Relaxed structures: Ba4SbBiO

In Ba4SbBiO, every Ba atom was replaced by Sr or Pb. Each began in the structure of Ba4SbBiO, and the atoms and the lattice relaxed within its symmetry.

Ba4SbBiO (I4mm), relaxed in AM05 (VASP):
{"group": "I4mm", "cell": {"a": 5.209, "c": 18.722}, "sites": [["Ba", "2a", 0, 0, 0.652], ["Ba", "2a", 0, 0, 0.9994], ["Ba", "4b", 0, 0.5, 0.3381], ["Bi", "2a", 0, 0, 0.1977], ["O", "2a", 0, 0, 0.8605], ["Sb", "2a", 0, 0, 0.4703]]}

Ba4SbBiO (I4mm), relaxed in mBEEF (VASP):
{"group": "I4mm", "cell": {"a": 5.277, "c": 18.924}, "sites": [["Ba", "2a", 0, 0, 0.6509], ["Ba", "2a", 0, 0, 0.9991], ["Ba", "4b", 0, 0.5, 0.3383], ["Bi", "2a", 0, 0, 0.1983], ["O", "2a", 0, 0, 0.8606], ["Sb", "2a", 0, 0, 0.4706]]}

Ba4SbBiO (I4mm), relaxed in r2SCAN0+SOC (our DFT code):
{"group": "I4mm", "cell": {"a": 5.251, "c": 18.803}, "sites": [["Ba", "2a", 0, 0, 0.6533], ["Ba", "2a", 0, 0, 0.9996], ["Ba", "4b", 0, 0.5, 0.3381], ["Bi", "2a", 0, 0, 0.198], ["O", "2a", 0, 0, 0.8582], ["Sb", "2a", 0, 0, 0.4709]]}

Sr4SbBiO (I4mm), relaxed in AM05 (VASP):
{"group": "I4mm", "cell": {"a": 4.956, "c": 17.587}, "sites": [["Bi", "2a", 0, 0, 0.1971], ["O", "2a", 0, 0, 0.8534], ["Sb", "2a", 0, 0, 0.4724], ["Sr", "2a", 0, 0, 0.6579], ["Sr", "2a", 0, 0, 0.9984], ["Sr", "4b", 0, 0.5, 0.3385]]}

Sr4SbBiO (I4mm), relaxed in mBEEF (VASP):
{"group": "I4mm", "cell": {"a": 5.011, "c": 17.783}, "sites": [["Bi", "2a", 0, 0, 0.1975], ["O", "2a", 0, 0, 0.8534], ["Sb", "2a", 0, 0, 0.4724], ["Sr", "2a", 0, 0, 0.657], ["Sr", "2a", 0, 0, 0.9985], ["Sr", "4b", 0, 0.5, 0.3386]]}

Sr4SbBiO (I4mm), relaxed in r2SCAN0+SOC (our DFT code):
{"group": "I4mm", "cell": {"a": 4.969, "c": 17.6}, "sites": [["Bi", "2a", 0, 0, 0.1975], ["O", "2a", 0, 0, 0.8513], ["Sb", "2a", 0, 0, 0.4727], ["Sr", "2a", 0, 0, 0.659], ["Sr", "2a", 0, 0, 0.9989], ["Sr", "4b", 0, 0.5, 0.3384]]}

Pb4SbBiO (I4mm), relaxed in PBEsol (our DFT code):
{"group": "I4mm", "cell": {"a": 4.838, "c": 16.88}, "sites": [["Bi", "2a", 0, 0, 0.1968], ["O", "2a", 0, 0, 0.8592], ["Pb", "2a", 0, 0, 0.6571], ["Pb", "2a", 0, 0, 0.9977], ["Pb", "4b", 0, 0.5, 0.3341], ["Sb", "2a", 0, 0, 0.4771]]}

Pb4SbBiO (I4mm), relaxed in AM05 (VASP):
{"group": "I4mm", "cell": {"a": 4.849, "c": 16.918}, "sites": [["Bi", "2a", 0, 0, 0.1972], ["O", "2a", 0, 0, 0.8593], ["Pb", "2a", 0, 0, 0.6569], ["Pb", "2a", 0, 0, 0.9973], ["Pb", "4b", 0, 0.5, 0.3342], ["Sb", "2a", 0, 0, 0.477]]}

Pb4SbBiO (I4mm), relaxed in mBEEF (VASP):
{"group": "I4mm", "cell": {"a": 4.858, "c": 17.087}, "sites": [["Bi", "2a", 0, 0, 0.1989], ["O", "2a", 0, 0, 0.8614], ["Pb", "2a", 0, 0, 0.6533], ["Pb", "2a", 0, 0, 0.9973], ["Pb", "4b", 0, 0.5, 0.3342], ["Sb", "2a", 0, 0, 0.4769]]}

Pb4SbBiO (I4mm), relaxed in HSE06 (our DFT code):
{"group": "I4mm", "cell": {"a": 4.876, "c": 17.125}, "sites": [["Bi", "2a", 0, 0, 0.1983], ["O", "2a", 0, 0, 0.8608], ["Pb", "2a", 0, 0, 0.6547], ["Pb", "2a", 0, 0, 0.9958], ["Pb", "4b", 0, 0.5, 0.3344], ["Sb", "2a", 0, 0, 0.4778]]}

Sr4SbBiO (I4mm), held on the lattice of Ba4SbBiO, relaxed in r2SCAN (our DFT code):
{"group": "I4mm", "cell": {"a": 5.268, "c": 18.856}, "sites": [["Bi", "2a", 0, 0, 0.2027], ["O", "2a", 0, 0, 0.8605], ["Sb", "2a", 0, 0, 0.4693], ["Sr", "2a", 0, 0, 0.6516], ["Sr", "2a", 0, 0, 0.9907], ["Sr", "4b", 0, 0.5, 0.3407]]}

Sr4SbBiO (I4mm), held on the lattice of Ba4SbBiO, relaxed in PBEsol (our DFT code):
{"group": "I4mm", "cell": {"a": 5.189, "c": 18.621}, "sites": [["Bi", "2a", 0, 0, 0.202], ["O", "2a", 0, 0, 0.8605], ["Sb", "2a", 0, 0, 0.4692], ["Sr", "2a", 0, 0, 0.6519], ["Sr", "2a", 0, 0, 0.9914], ["Sr", "4b", 0, 0.5, 0.3406]]}

Sr4SbBiO (I4mm), held on the lattice of Ba4SbBiO, relaxed in AM05 (VASP):
{"group": "I4mm", "cell": {"a": 5.211, "c": 18.72}, "sites": [["Bi", "2a", 0, 0, 0.2022], ["O", "2a", 0, 0, 0.8606], ["Sb", "2a", 0, 0, 0.4694], ["Sr", "2a", 0, 0, 0.6519], ["Sr", "2a", 0, 0, 0.991], ["Sr", "4b", 0, 0.5, 0.3405]]}

Sr4SbBiO (I4mm), held on the lattice of Ba4SbBiO, relaxed in mBEEF (VASP):
{"group": "I4mm", "cell": {"a": 5.278, "c": 18.923}, "sites": [["Bi", "2a", 0, 0, 0.2024], ["O", "2a", 0, 0, 0.8612], ["Sb", "2a", 0, 0, 0.4695], ["Sr", "2a", 0, 0, 0.6507], ["Sr", "2a", 0, 0, 0.9907], ["Sr", "4b", 0, 0.5, 0.3408]]}

Sr4SbBiO (I4mm), held on the lattice of Ba4SbBiO, relaxed in HSE06 (our DFT code):
{"group": "I4mm", "cell": {"a": 5.254, "c": 18.86}, "sites": [["Bi", "2a", 0, 0, 0.2027], ["O", "2a", 0, 0, 0.861], ["Sb", "2a", 0, 0, 0.4693], ["Sr", "2a", 0, 0, 0.6511], ["Sr", "2a", 0, 0, 0.9902], ["Sr", "4b", 0, 0.5, 0.3408]]}
